Zr6GaSb2 (P-62m)

This crystal was derived from Hf6GaSb2 (P-62m; itself a constructed crystal) by replacing Hf by Zr.

Method
Structure relaxed by r2SCAN in our DFT code. Relaxed separately: the hybrid HSE06 (our DFT code), PBEsol (our DFT code) and the machine-learned potential PET-MAD-S 1.6.

Computing times, on virtual CPUs of a shared AMD EPYC server
Method | k-points | One run
r2SCAN (our DFT code) | 5×5×9 | 45 s on 1 CPU
PBEsol (our DFT code) | 5×5×9 | 25 s on 1 CPU
rSCAN (VASP) | 5×5×9 | not given
HSE06 (our DFT code) | 5×5×9 | 51 s on 8 CPUs
HISS (our DFT code) | 5×5×9 | 48 s on 8 CPUs
PET-MAD-S 1.6 | n/a | under 1 s on 1 CPU
One run is the wall time to compute the 9-atom cell from scratch, at fixed geometry with those k-points, plus any analysis of its bands, orbitals and charges, which differs between methods.

HSE06 tends to make a metal's bands too wide and its moments too large, so a GGA is often nearer to measurement. The density of states is a broadened average over interpolated bands, and can be 20% or more from the value at the Fermi level itself.

Structure
The crystal is hexagonal (P-62m). Its primitive cell in JSON:
{"lattice_angstrom": [[7.6335, 0.0, 0.0], [-3.8168, 6.6108, 0.0], [0.0, 0.0, 3.9304]], "species": ["Ga", "Sb", "Sb", "Zr", "Zr", "Zr", "Zr", "Zr", "Zr"], "fractional": [[0.0, 0.0, 0.0], [0.3333, 0.6667, 0.5], [0.6667, 0.3333, 0.5], [0.4023, 0.0, 0.0], [0.5977, 0.5977, 0.0], [0.0, 0.4023, 0.0], [0.7556, 0.0, 0.5], [0.2444, 0.2444, 0.5], [0.0, 0.7556, 0.5]]}

Properties
Property | r2SCAN | HSE06 | PBEsol | PET-MAD-S 1.6
Formation energy (eV/atom) | −0.746 | −0.778 | −0.698 | −0.718
Volume per atom (Å³) | 22.04 | 21.80 | 21.34 | 22.22
Bulk modulus (GPa) | 117 | n/a | 122 | 104
Density of states within 0.4 eV of E_F (states/eV per atom) | 0.42 | 0.31 | 0.50 | n/a
Shear modulus (GPa) | 62 | n/a | 63 | 47
Debye temperature from elasticity (K) | 348 | n/a | 347 | 304

It has no band gap in r2SCAN, and the states at the Fermi level are mainly Zr d. It has none in HSE06 or HISS either.

Stability
At 0 K, PBEsol finds no imaginary vibration at the zone centre.